Relaxed surfaces of PdSe2 (Pbca)

Miller indices refer to the conventional cell with roughly a = 5.8 Å, b = 5.9 Å, c = 7.6 Å. A slab's termination, or an adsorbate's site, needn't be the most stable one. Unless it was free, the lattice is the bulk crystal's, which may come from another functional.

A (001) slab (8 Pd and 16 Se atoms), relaxed in r2SCAN+rVV10:
24
Lattice="5.7724 0 0 0 5.8986 0 0 0 27.2835" pbc="T T F"
Se 0.65 0.697 7.138
Se 2.236 3.646 7.138
Pd 0.021 2.928 7.92
Pd 2.865 5.878 7.92
Se 3.528 2.239 8.575
Se 5.13 5.188 8.575
Se 0.644 2.262 10.982
Se 2.243 5.211 10.982
Pd 5.769 0.01 11.694
Pd 2.889 2.96 11.694
Se 3.531 0.712 12.426
Se 5.127 3.661 12.426
Se 0.645 0.712 14.857
Se 2.241 3.661 14.857
Pd 2.883 0.01 15.589
Pd 0.003 2.96 15.589
Se 3.53 2.262 16.302
Se 5.129 5.211 16.302
Se 0.642 2.239 18.709
Se 2.244 5.188 18.709
Pd 2.907 2.928 19.364
Pd 5.751 5.878 19.364
Se 3.536 0.697 20.145
Se 5.122 3.646 20.145
